Relaxed structures: P2/c ZnWO4(010) on R-3c AlF3(01-12)

1 cell of ZnWO4(010) on 1 of AlF3(01-12), with [100] along [2-1-10]; the film is strained by +3.0% and +1.7% in the plane and −2.2% along its normal. The learned potential PET-MAD placed the film on the substrate, for up to three pairs of terminations. DFT then relaxed up to 6 Å on each side of the interface, with the rest of the substrate held and the rest of the film rigid, and the same atoms of each slab alone.

The interface (12 Al, 36 F, 32 O, 8 W and 8 Zn atoms), relaxed in r2SCAN+rVV10:
96
Lattice="4.7951 0 0 0 4.9969 0 0 0 56" pbc="T T F"
F 4.311 1.122 6.72
F 1.106 4.502 8.046
F 1.519 2.048 8.101
Al 0.034 0.986 8.302
Al 2.393 3.463 8.65
F 3.85 2.482 8.812
F 3.426 4.879 8.763
F 0.468 0.884 10.155
F 1.852 3.39 10.295
F 3.352 1.811 11.596
F 3.835 4.304 11.593
Al 0.007 0.793 11.915
Al 2.402 3.288 11.995
F 0.957 2.273 12.312
F 1.441 4.771 12.312
F 4.311 0.692 13.691
F 2.882 3.191 13.691
F 1.441 1.61 15.071
F 0.957 4.108 15.071
Al 0 0.593 15.42
Al 2.398 3.092 15.42
F 3.839 2.075 15.769
F 3.354 4.573 15.769
F 0.484 0.494 17.148
F 1.913 2.993 17.148
F 3.354 1.412 18.528
F 3.839 3.911 18.528
Al 0 0.395 18.877
Al 2.398 2.894 18.877
F 0.957 1.877 19.226
F 1.441 4.376 19.226
F 4.311 0.297 20.606
F 2.882 2.795 20.606
F 1.439 1.211 21.974
F 0.949 3.711 21.989
Al 4.794 0.199 22.348
Al 2.393 2.695 22.326
F 3.836 1.683 22.691
F 3.345 4.181 22.685
F 0.5 0.124 24.081
F 1.885 2.575 24.051
F 3.836 3.54 25.324
F 3.351 0.987 25.462
Al 2.411 2.496 25.747
Al 4.783 4.976 25.832
F 0.964 1.465 26.182
F 1.418 3.951 26.159
F 3.096 2.539 27.354
O 4.329 4.781 27.758
O 1.775 0.755 28.678
Zn 2.604 2.466 29.166
W 0.297 0.112 29.32
O 4.15 1.647 29.878
O 1.217 3.494 29.861
O 3.989 4.16 30.906
O 1.315 1.108 31.193
W 0.306 2.633 31.53
Zn 2.747 0.154 32.234
O 3.808 1.965 32.588
O 1.473 3.468 32.591
O 1.51 0.911 33.928
O 3.842 4.481 33.926
Zn 2.675 2.695 34.263
W 0.277 0.198 35.019
O 4.053 1.767 35.446
O 1.298 3.629 35.444
O 1.297 1.13 36.644
O 4.053 4.264 36.642
W 0.277 2.696 37.069
Zn 2.675 0.196 37.825
O 3.841 1.983 38.16
O 1.509 3.41 38.16
O 1.51 0.911 39.492
O 3.842 4.481 39.49
Zn 2.675 2.695 39.827
W 0.277 0.198 40.583
O 4.053 1.767 41.01
O 1.298 3.629 41.008
O 1.297 1.13 42.207
O 4.053 4.264 42.205
W 0.277 2.696 42.633
Zn 2.675 0.196 43.389
O 3.841 1.983 43.724
O 1.509 3.41 43.724
O 1.507 0.928 45.041
O 3.843 4.465 45.042
Zn 2.676 2.696 45.408
W 0.279 0.196 46.115
O 4.057 1.75 46.567
O 1.295 3.646 46.563
O 1.312 1.16 47.757
O 4.029 4.223 47.753
W 0.265 2.688 48.261
Zn 2.664 0.181 48.7
O 3.907 1.794 49.276
O 1.425 3.586 49.272

The strained slab of P2/c ZnWO4(010) alone (32 O, 8 W and 8 Zn atoms), relaxed in r2SCAN+rVV10:
48
Lattice="4.7951 0 0 0 4.9969 0 0 0 34.56" pbc="T T F"
O 1.458 1.099 6.819
O 3.947 4.328 6.82
Zn 2.701 2.71 7.399
W 0.305 0.214 7.843
O 4.062 1.748 8.345
O 1.346 3.68 8.345
O 1.325 1.163 9.532
O 4.083 4.266 9.532
W 0.307 2.714 9.979
Zn 2.704 0.216 10.7
O 3.877 1.98 11.056
O 1.531 3.449 11.056
O 1.538 0.93 12.382
O 3.87 4.501 12.38
Zn 2.703 2.715 12.717
W 0.305 0.218 13.472
O 4.082 1.786 13.899
O 1.326 3.648 13.898
O 1.325 1.15 15.097
O 4.081 4.284 15.095
W 0.305 2.716 15.523
Zn 2.703 0.216 16.279
O 3.869 2.003 16.614
O 1.538 3.429 16.614
O 1.538 0.93 17.946
O 3.87 4.501 17.944
Zn 2.703 2.715 18.281
W 0.305 0.218 19.036
O 4.082 1.786 19.463
O 1.326 3.648 19.462
O 1.325 1.15 20.661
O 4.081 4.284 20.659
W 0.305 2.716 21.087
Zn 2.703 0.216 21.842
O 3.869 2.003 22.178
O 1.538 3.429 22.178
O 1.535 0.947 23.495
O 3.871 4.484 23.495
Zn 2.704 2.716 23.861
W 0.307 0.215 24.569
O 4.085 1.77 25.02
O 1.323 3.665 25.017
O 1.34 1.18 26.211
O 4.058 4.243 26.207
W 0.294 2.707 26.715
Zn 2.692 0.2 27.154
O 3.935 1.814 27.729
O 1.453 3.605 27.725
